Relaxed structures from a DFT study of Cr on Ga's site at the threading mixed (a+c) dislocation in GaN (P63mc)

They can include metastable forms and reference structures, such as a clean host or a free molecule. Learned potentials proposed many of the starting structures, and made any amorphous part.

The defect in the dipole's cell (CrGa335N336, charge +1, net moment 2 μB), relaxed in r2SCAN:
672
Lattice="19.2073 -19.3712 2.4399 18.9034 19.3712 -3.2153 0 0 10.3674" pbc="T T T"
N 16.955 11.993 -1.864
N 21.709 9.217 -1.775
N 20.169 11.985 -1.758
N 23.335 11.998 -1.796
N 15.48 14.841 -1.807
N 18.727 14.768 -1.659
N 21.92 14.764 -1.638
Ga 28.035 7.463 -1.509
Ga 13.682 10.15 -1.544
Ga 26.446 10.172 -1.375
N 20.626 17.536 -1.434
N 17.451 17.57 -1.447
Ga 16.894 10.115 -1.272
Ga 15.344 12.942 -1.311
Ga 24.909 7.431 -1.201
Ga 23.296 10.163 -1.181
Ga 24.935 12.921 -1.188
Ga 26.617 4.723 -1.125
Ga 18.546 7.349 -1.138
Ga 21.754 7.392 -1.083
Ga 20.113 10.134 -1.148
Ga 18.575 12.897 -1.127
Ga 21.773 12.909 -1.091
Ga 17.158 15.695 -1
Ga 20.334 4.614 -0.909
Ga 23.506 4.655 -0.933
Ga 20.359 15.672 -0.94
Ga 28.605 2.083 -0.774
Ga 25.453 1.932 -0.682
Ga 19.083 18.45 -0.715
Ga 35.328 0.968 -0.63
Ga 32.171 1.257 -0.612
Ga 19.145 1.822 -0.618
Ga 22.303 1.869 -0.624
Cr 30.315 -0.577 -0.497
N 32.595 4.819 -0.389
Ga 21.064 -0.926 -0.289
Ga 24.224 -0.883 -0.314
Ga 27.345 -0.759 -0.337
N 7.076 4.64 -0.278
Ga 12.851 0.537 -0.125
Ga 34.169 3.783 -0.116
N 10.352 4.572 -0.109
N 8.86 7.393 -0.058
Ga 26.233 -3.624 0.039
Ga 9.881 0.841 0.03
Ga 3.563 0.919 0.049
Ga 6.729 0.912 0.038
N 31.354 -4.423 0.147
N 10.523 10.201 0.108
N 12.118 7.319 0.225
Ga 16.797 -3.798 0.318
Ga 29.559 -3.666 0.337
Ga 5.441 3.694 0.263
Ga 8.652 3.662 0.333
N 29.533 4.834 0.259
Ga 28.027 -6.392 0.374
N 13.718 4.404 0.407
N 27.969 7.488 0.431
N 13.722 10.172 0.429
Ga 7.208 6.466 0.457
Ga 11.926 3.572 0.56
Ga 10.427 6.408 0.645
N 15.329 7.279 0.595
N 26.399 10.193 0.57
Ga 31.293 -6.33 0.747
N 12.204 -4.767 0.722
Ga 31.196 4.205 0.669
N 24.887 7.424 0.745
N 16.916 10.121 0.693
N 15.373 12.965 0.656
Ga 15.4 -6.583 0.832
N 26.589 4.699 0.817
N 18.565 7.329 0.825
N 20.113 10.136 0.809
N 23.274 10.171 0.769
N 18.57 12.917 0.832
N 24.89 12.952 0.76
N 10.642 -7.43 0.879
N 17.132 4.501 0.931
Ga 29.595 6.643 0.882
N 21.758 7.377 0.87
Ga 12.082 9.197 0.874
N 21.746 12.931 0.862
N 33.486 -1.649 0.996
N 23.525 4.624 1.018
Ga 13.673 6.283 1.022
N 17.128 15.725 0.961
N 20.32 15.705 1.017
N 20.366 4.581 1.052
Ga 28.012 9.293 1.058
Ga 13.699 12.043 1.083
N 7.548 -7.381 1.231
Ga 13.847 -4.057 1.183
N 28.712 2.029 1.181
Ga 15.278 9.167 1.194
N 19.034 18.492 1.239
Ga 12.276 -6.577 1.33
N 9.224 -4.661 1.262
Ga 33.137 -3.534 1.257
N 30.346 -0.85 1.267
N 35.348 1.023 1.328
N 32.2 1.329 1.338
N 19.178 1.778 1.341
N 22.347 1.834 1.333
N 25.524 1.878 1.277
Ga 26.495 6.546 1.315
Ga 24.874 9.258 1.34
N 16.017 1.632 1.355
Ga 28.181 3.855 1.404
Ga 16.953 6.396 1.408
Ga 18.509 9.198 1.406
Ga 16.935 11.977 1.353
Ga 23.337 11.997 1.438
Ga 15.451 14.792 1.404
Ga 10.69 -9.23 1.495
N 6.156 -4.603 1.491
Ga 23.367 6.484 1.522
Ga 21.714 9.228 1.455
Ga 20.156 11.978 1.468
N 11.201 -1.982 1.561
N 24.258 -0.922 1.64
N 27.398 -0.852 1.612
Ga 15.609 3.505 1.591
Ga 20.188 6.451 1.551
Ga 18.702 14.744 1.563
Ga 21.9 14.749 1.591
N 8.055 -1.847 1.68
N 14.767 -1.368 1.705
N 17.912 -1.06 1.726
N 21.093 -0.966 1.668
Ga 35.143 -0.864 1.74
Ga 18.813 3.65 1.748
Ga 25.134 3.738 1.689
Ga 9.161 -6.498 1.775
Ga 10.829 -3.819 1.846
N 4.892 -1.83 1.756
N 12.836 0.569 1.804
Ga 21.998 3.699 1.774
N 34.13 3.851 1.818
Ga 17.425 17.531 1.78
Ga 20.598 17.512 1.794
Ga 32.092 -0.575 1.859
N 19.882 -3.75 2.024
N 23.044 -3.71 1.953
N 26.258 -3.671 2
N 3.589 0.944 2.004
N 6.754 0.941 1.992
N 9.896 0.883 1.982
Ga 27.198 1.044 1.998
N 23.064 -14.725 2.124
Ga 7.764 -3.705 2.13
Ga 17.676 0.827 2.107
Ga 20.815 0.91 2.084
Ga 23.985 0.954 2.053
Ga 30.475 1.873 2.128
Ga 33.854 1.996 2.128
N 19.894 -14.722 2.191
N 21.628 -6.486 2.194
N 24.822 -6.457 2.182
N 5.465 3.72 2.221
N 21.628 -11.98 2.271
N 24.825 -11.97 2.255
N 23.27 -9.224 2.266
N 26.486 -9.202 2.328
N 28.056 -6.415 2.338
N 16.776 -3.882 2.255
Ga 4.628 -3.689 2.25
N 29.527 -3.62 2.256
Ga 14.657 0.575 2.251
N 8.683 3.699 2.295
N 16.777 -14.659 2.385
N 18.473 -11.968 2.431
N 20.094 -9.246 2.361
N 18.478 -6.536 2.373
Ga 19.562 -1.884 2.443
Ga 22.725 -1.838 2.391
Ga 25.887 -1.786 2.384
Ga 29.025 -1.723 2.36
Ga 12.88 -1.4 2.405
Ga 9.704 -1.002 2.383
Ga 6.518 -0.929 2.448
N 7.23 6.488 2.417
Ga 19.601 -18.453 2.522
Ga 16.396 -2.035 2.534
Ga 3.344 -0.923 2.486
N 11.959 3.596 2.518
N 31.043 3.787 2.483
N 16.941 -9.25 2.617
N 10.462 6.429 2.611
Ga 21.473 -15.685 2.723
N 15.344 -11.921 2.746
N 31.344 -6.308 2.72
Ga 21.498 -4.621 2.695
Ga 24.674 -4.582 2.677
Ga 11.564 1.698 2.715
Ga 2.042 1.847 2.731
Ga 8.383 1.817 2.725
Ga 5.21 1.851 2.71
Ga 18.335 -15.678 2.837
N 15.342 -6.557 2.77
Ga 27.914 -4.528 2.828
N 29.542 6.551 2.82
N 12.116 9.195 2.846
Ga 20.062 -12.919 2.941
Ga 23.221 -12.909 2.855
Ga 21.697 -10.153 2.941
Ga 24.872 -10.129 2.917
Ga 23.239 -7.371 2.85
Ga 26.439 -7.338 2.913
Ga 18.393 -4.681 2.86
Ga 7.097 4.613 2.943
Ga 32.686 4.677 2.876
Ga 28.083 -10.12 3.044
N 13.788 -9.233 3.008
Ga 20.091 -7.409 2.953
N 13.729 -3.779 3.001
N 13.734 6.295 3
N 27.967 9.253 2.999
Ga 18.553 -10.16 3.118
Ga 10.358 4.529 3.103
N 13.717 12.062 3.056
Ga 16.94 -12.883 3.175
N 12.205 -11.883 3.2
Ga 16.972 -7.434 3.234
Ga 29.679 -7.286 3.155
N 33.109 -3.537 3.207
Ga 8.849 7.376 3.159
N 15.307 9.169 3.166
N 12.214 -6.523 3.27
Ga 15.32 -4.717 3.328
N 28.096 3.751 3.349
N 26.445 6.493 3.259
N 24.849 9.237 3.286
Ga 10.488 10.187 3.321
N 16.953 11.993 3.32
Ga 15.419 -10.128 3.445
N 10.634 -9.199 3.437
Ga 31.356 -4.442 3.369
N 16.978 6.377 3.373
Ga 12.078 7.293 3.435
N 18.523 9.194 3.367
N 21.708 9.217 3.408
N 20.168 11.986 3.426
N 23.335 11.999 3.388
N 15.474 14.84 3.376
N 15.54 3.518 3.528
Ga 29.671 4.78 3.53
N 20.179 6.426 3.508
N 23.336 6.451 3.472
N 18.724 14.769 3.525
N 21.918 14.765 3.545
Ga 13.846 -12.764 3.592
N 25.07 3.685 3.634
Ga 13.757 4.415 3.643
Ga 13.678 10.157 3.638
Ga 13.841 -7.436 3.667
N 9.102 -6.458 3.718
N 35.095 -0.819 3.693
N 18.77 3.619 3.706
N 21.948 3.655 3.727
Ga 28.032 7.466 3.677
N 17.445 17.57 3.739
N 10.734 -3.737 3.781
N 32.064 -0.569 3.789
Ga 15.295 7.286 3.805
Ga 26.445 10.173 3.81
N 20.624 17.536 3.75
Ga 12.266 -10.089 3.866
Ga 16.893 10.115 3.911
Ga 15.339 12.942 3.871
Ga 12.35 -4.722 3.968
N 20.758 0.86 4.037
N 23.912 0.898 4.008
N 27.091 0.984 3.951
N 30.305 1.394 3.976
Ga 18.546 7.349 4.046
Ga 24.907 7.433 3.984
Ga 20.112 10.134 4.036
Ga 23.296 10.164 4.003
Ga 24.935 12.921 3.996
Ga 10.707 -7.406 4.124
N 7.697 -3.656 4.076
N 17.626 0.786 4.057
N 33.837 2.086 4.076
Ga 17.084 4.553 4.144
Ga 26.611 4.727 4.063
Ga 21.753 7.392 4.1
Ga 18.573 12.898 4.056
Ga 21.772 12.909 4.093
N 4.575 -3.65 4.202
Ga 33.45 -1.738 4.2
N 14.62 0.547 4.184
Ga 23.505 4.653 4.25
Ga 17.153 15.695 4.183
Ga 20.358 15.672 4.244
N 22.672 -1.89 4.345
N 25.834 -1.844 4.338
N 28.963 -1.744 4.299
N 12.826 -1.327 4.341
N 9.645 -0.951 4.343
Ga 20.334 4.614 4.275
N 19.51 -1.939 4.398
N 3.291 -0.881 4.44
N 6.459 -0.883 4.404
Ga 28.582 2.097 4.409
N 19.623 -18.421 4.478
Ga 7.572 -7.376 4.473
Ga 9.252 -4.685 4.506
N 16.393 -2.114 4.485
Ga 25.456 1.92 4.495
Ga 19.08 18.45 4.468
N 21.449 -4.663 4.647
N 24.648 -4.616 4.637
Ga 35.34 0.969 4.554
Ga 32.224 1.239 4.591
Ga 15.99 1.709 4.577
Ga 19.144 1.822 4.565
Ga 22.303 1.868 4.558
N 21.488 -15.661 4.677
Ga 6.149 -4.617 4.727
Ga 30.305 -0.5 4.655
N 11.501 1.781 4.673
N 1.991 1.888 4.685
N 5.164 1.891 4.665
N 8.343 1.866 4.681
N 18.335 -15.645 4.786
N 23.229 -12.891 4.809
N 23.222 -7.385 4.805
N 18.317 -4.741 4.805
N 27.916 -4.55 4.789
Ga 11.149 -2.069 4.795
Ga 27.35 -0.796 4.844
N 32.553 4.768 4.805
N 20.051 -12.902 4.891
N 21.682 -10.151 4.892
N 24.88 -10.122 4.875
N 20.047 -7.43 4.901
N 26.448 -7.343 4.877
Ga 8.024 -1.88 4.907
Ga 14.737 -1.285 4.942
Ga 17.887 -0.998 4.948
Ga 21.061 -0.927 4.895
Ga 24.219 -0.886 4.871
N 7.076 4.641 4.905
N 28.108 -10.114 5.01
Ga 4.863 -1.852 4.985
N 16.902 -12.867 5.118
N 18.515 -10.163 5.063
N 29.713 -7.291 5.128
Ga 12.851 0.538 5.058
Ga 34.168 3.781 5.073
N 10.352 4.574 5.074
N 8.86 7.396 5.126
Ga 18.093 -17.509 5.242
N 16.901 -7.471 5.178
Ga 23.012 -3.678 5.18
Ga 26.212 -3.63 5.223
Ga 9.881 0.841 5.214
Ga 3.565 0.919 5.233
Ga 6.73 0.913 5.222
N 15.203 -4.81 5.266
N 31.309 -4.399 5.318
Ga 19.865 -3.711 5.257
N 10.523 10.208 5.292
Ga 19.95 -14.756 5.425
Ga 23.103 -14.752 5.353
N 15.354 -10.163 5.387
Ga 21.625 -6.462 5.426
Ga 24.801 -6.432 5.407
Ga 29.492 -3.573 5.441
Ga 5.441 3.695 5.447
N 12.118 7.321 5.409
N 13.753 -12.858 5.533
Ga 21.658 -11.991 5.504
Ga 24.836 -11.979 5.482
Ga 23.275 -9.215 5.496
Ga 16.795 -3.799 5.502
Ga 8.652 3.663 5.516
N 29.555 4.804 5.463
Ga 16.854 -14.712 5.624
Ga 20.119 -9.239 5.598
Ga 26.473 -9.196 5.551
N 13.766 -7.476 5.607
Ga 18.497 -6.51 5.615
Ga 28.021 -6.386 5.562
N 13.717 4.405 5.59
Ga 7.208 6.468 5.641
N 27.977 7.477 5.616
N 13.722 10.175 5.611
Ga 18.523 -11.988 5.67
Ga 11.926 3.572 5.743
N 12.202 -10.132 5.805
Ga 10.427 6.41 5.828
N 15.328 7.28 5.778
N 26.403 10.189 5.754
N 15.374 12.967 5.839
Ga 16.983 -9.266 5.86
Ga 31.275 -6.301 5.921
N 12.204 -4.767 5.906
Ga 31.183 4.072 5.912
N 24.889 7.422 5.929
N 16.915 10.122 5.877
N 24.891 12.95 5.944
Ga 15.398 -11.973 5.993
Ga 15.399 -6.583 6.016
N 26.594 4.695 6.005
N 18.565 7.33 6.009
N 20.113 10.136 5.993
N 23.275 10.171 5.953
N 18.57 12.918 6.016
N 21.747 12.931 6.046
N 10.642 -7.431 6.063
N 17.131 4.502 6.114
Ga 29.604 6.62 6.068
N 21.758 7.377 6.054
Ga 12.082 9.199 6.057
N 17.13 15.727 6.144
N 33.47 -1.66 6.168
N 20.364 4.581 6.235
N 23.522 4.626 6.201
Ga 13.673 6.284 6.205
Ga 28.015 9.285 6.241
N 20.32 15.706 6.2
Ga 13.844 -9.263 6.253
Ga 13.701 12.044 6.263
Ga 12.272 -11.921 6.443
N 7.547 -7.381 6.415
N 9.223 -4.661 6.446
Ga 13.847 -4.057 6.367
Ga 33.121 -3.544 6.424
N 28.646 2.015 6.351
Ga 15.278 9.168 6.377
N 19.03 18.493 6.422
Ga 12.276 -6.577 6.514
N 35.351 1.027 6.514
N 32.242 1.332 6.522
N 16.016 1.632 6.539
N 19.174 1.778 6.524
N 22.338 1.835 6.516
N 25.497 1.883 6.454
Ga 26.497 6.542 6.499
Ga 24.875 9.257 6.524
Ga 16.936 11.977 6.537
N 30.301 -0.512 6.577
Ga 28.186 3.842 6.6
Ga 16.952 6.397 6.591
Ga 18.509 9.198 6.59
Ga 21.714 9.229 6.639
Ga 23.337 11.997 6.622
Ga 15.458 14.792 6.589
Ga 10.69 -9.23 6.68
N 6.156 -4.603 6.675
N 11.201 -1.982 6.745
Ga 20.188 6.451 6.735
Ga 23.367 6.485 6.705
Ga 20.156 11.978 6.652
Ga 18.704 14.744 6.747
N 24.25 -0.921 6.826
N 27.365 -0.831 6.792
Ga 15.609 3.505 6.775
Ga 21.901 14.749 6.774
N 4.891 -1.829 6.94
N 8.055 -1.847 6.864
N 14.766 -1.368 6.888
N 17.909 -1.061 6.91
N 21.089 -0.966 6.853
Ga 35.136 -0.861 6.918
Ga 18.812 3.65 6.932
Ga 25.129 3.742 6.87
Ga 9.161 -6.498 6.959
Ga 10.829 -3.819 7.029
Ga 32.112 -0.594 7.049
N 12.835 0.569 6.988
Ga 21.995 3.7 6.958
N 34.139 3.863 7.005
Ga 17.421 17.533 6.962
Ga 20.596 17.513 6.977
N 23.041 -3.711 7.137
N 18.039 -17.459 7.195
N 19.88 -3.751 7.209
N 26.248 -3.664 7.185
N 3.589 0.944 7.188
N 6.754 0.941 7.176
N 9.896 0.883 7.166
Ga 23.97 0.955 7.237
Ga 27.145 1.052 7.181
Ga 30.354 1.462 7.197
N 23.065 -14.724 7.308
Ga 7.763 -3.705 7.313
Ga 17.674 0.827 7.291
Ga 20.809 0.91 7.268
Ga 33.853 2.011 7.321
N 19.894 -14.721 7.375
N 24.826 -11.967 7.44
N 23.27 -9.223 7.45
N 21.627 -6.487 7.378
N 24.822 -6.454 7.365
N 16.775 -3.884 7.439
Ga 4.627 -3.689 7.434
N 29.498 -3.518 7.38
Ga 14.656 0.575 7.435
N 5.466 3.72 7.405
N 21.627 -11.979 7.455
N 20.093 -9.247 7.545
N 26.489 -9.193 7.513
N 28.063 -6.385 7.528
Ga 29.041 -1.625 7.475
N 8.683 3.699 7.479
N 16.773 -14.659 7.567
N 18.47 -11.969 7.615
N 18.476 -6.539 7.558
Ga 19.56 -1.885 7.627
Ga 22.72 -1.839 7.574
Ga 25.882 -1.785 7.568
Ga 12.879 -1.399 7.589
Ga 9.704 -1.002 7.567
Ga 6.517 -0.929 7.632
N 7.231 6.488 7.601
Ga 19.606 -18.454 7.706
Ga 16.395 -2.036 7.718
Ga 3.343 -0.923 7.67
N 11.96 3.595 7.702
N 31.065 3.749 7.733
N 16.935 -9.257 7.802
N 10.462 6.429 7.795
Ga 21.473 -15.684 7.907
N 15.328 -11.939 7.933
N 31.343 -6.293 7.901
Ga 21.497 -4.622 7.879
Ga 24.674 -4.58 7.862
Ga 11.563 1.698 7.899
Ga 2.043 1.847 7.915
Ga 8.383 1.817 7.908
Ga 5.21 1.851 7.894
Ga 18.335 -15.677 8.021
Ga 23.221 -12.907 8.038
Ga 23.24 -7.37 8.034
N 15.341 -6.56 7.954
Ga 18.392 -4.683 8.044
Ga 27.939 -4.479 7.995
Ga 32.675 4.694 8.047
N 29.543 6.551 8.004
N 12.118 9.193 8.03
Ga 20.061 -12.918 8.125
Ga 21.697 -10.153 8.124
Ga 24.875 -10.125 8.1
Ga 20.09 -7.41 8.137
Ga 26.445 -7.324 8.093
Ga 7.097 4.613 8.127
Ga 28.084 -10.115 8.228
N 13.785 -9.238 8.192
N 13.729 -3.781 8.186
N 13.735 6.294 8.183
N 27.967 9.252 8.182
N 13.728 12.052 8.236
Ga 18.552 -10.162 8.302
Ga 29.68 -7.276 8.336
Ga 10.358 4.529 8.287
Ga 8.849 7.376 8.343
N 15.31 9.165 8.349
Ga 16.937 -12.884 8.36
N 12.2 -11.892 8.381
Ga 16.969 -7.439 8.418
N 33.121 -3.531 8.385
N 26.448 6.491 8.443
N 12.214 -6.525 8.454
Ga 15.319 -4.72 8.512
N 28.101 3.737 8.541
N 24.85 9.236 8.47
Ga 10.49 10.184 8.505
Ga 15.412 -10.141 8.628
N 10.635 -9.203 8.621
Ga 31.392 -4.441 8.565
N 16.98 6.376 8.557
Ga 12.079 7.292 8.619
N 18.524 9.194 8.551
N 15.541 3.517 8.712
Ga 29.686 4.762 8.684
N 20.18 6.426 8.692
N 23.336 6.452 8.656
Ga 13.825 -12.801 8.773
N 25.069 3.689 8.817
Ga 13.758 4.414 8.827
Ga 13.84 -7.44 8.851
N 9.102 -6.46 8.902
N 35.084 -0.817 8.872
N 18.771 3.619 8.89
N 21.949 3.656 8.912
N 10.735 -3.738 8.965
N 32.042 -0.598 9.001
Ga 15.296 7.284 8.99
Ga 12.265 -10.099 9.05
N 27.083 1.005 9.144
N 30.272 1.274 9.144
Ga 12.35 -4.724 9.152
N 17.627 0.787 9.241
N 20.759 0.86 9.221
N 23.914 0.902 9.194
Ga 10.707 -7.409 9.307
N 7.697 -3.657 9.259
N 33.812 2.081 9.273
Ga 17.085 4.552 9.328
N 4.575 -3.65 9.386
N 28.977 -1.662 9.433
Ga 33.456 -1.746 9.406
N 14.62 0.547 9.368
N 22.678 -1.889 9.529
N 25.852 -1.836 9.526
N 12.826 -1.328 9.525
N 9.645 -0.951 9.526
N 19.513 -1.939 9.582
N 3.289 -0.881 9.624
N 6.458 -0.883 9.588
N 19.625 -18.421 9.662
Ga 7.573 -7.379 9.656
Ga 9.252 -4.686 9.69
N 16.395 -2.114 9.668
N 21.454 -4.661 9.831
N 24.663 -4.61 9.823
Ga 15.991 1.709 9.761
N 5.163 1.89 9.849
N 21.489 -15.66 9.86
Ga 6.15 -4.618 9.911
N 11.501 1.781 9.857
N 1.988 1.887 9.869
N 8.342 1.865 9.865
N 18.337 -15.643 9.97
N 23.23 -12.89 9.992
N 23.226 -7.382 9.989
N 18.32 -4.739 9.989
N 27.957 -4.53 9.975
Ga 11.149 -2.07 9.978
N 20.053 -12.901 10.075
N 21.684 -10.149 10.075
N 24.882 -10.12 10.058
N 20.049 -7.428 10.084
N 26.453 -7.338 10.058
Ga 8.024 -1.881 10.09
Ga 14.738 -1.285 10.126
Ga 17.889 -0.997 10.131
N 18.518 -10.161 10.246
N 28.109 -10.114 10.193
Ga 4.863 -1.852 10.168
N 16.907 -12.862 10.302
N 29.721 -7.293 10.311
Ga 18.093 -17.508 10.425
N 16.903 -7.468 10.36
N 15.205 -4.809 10.45
Ga 19.868 -3.71 10.441
Ga 23.02 -3.676 10.364
Ga 23.104 -14.752 10.537
Ga 19.952 -14.755 10.609
N 15.357 -10.156 10.569
Ga 21.627 -6.46 10.61
Ga 24.805 -6.428 10.591
N 13.76 -12.84 10.711
Ga 21.66 -11.99 10.688
Ga 24.837 -11.978 10.665
Ga 23.277 -9.214 10.679
Ga 26.475 -9.195 10.734
Ga 16.859 -14.706 10.809
Ga 20.121 -9.237 10.781
N 13.766 -7.474 10.791
Ga 18.499 -6.508 10.798
Ga 18.527 -11.985 10.854
N 12.203 -10.13 10.99
Ga 16.986 -9.263 11.042
Ga 15.402 -11.966 11.171
Ga 13.845 -9.262 11.435
Ga 12.272 -11.922 11.624
N 18.03 -17.459 12.379
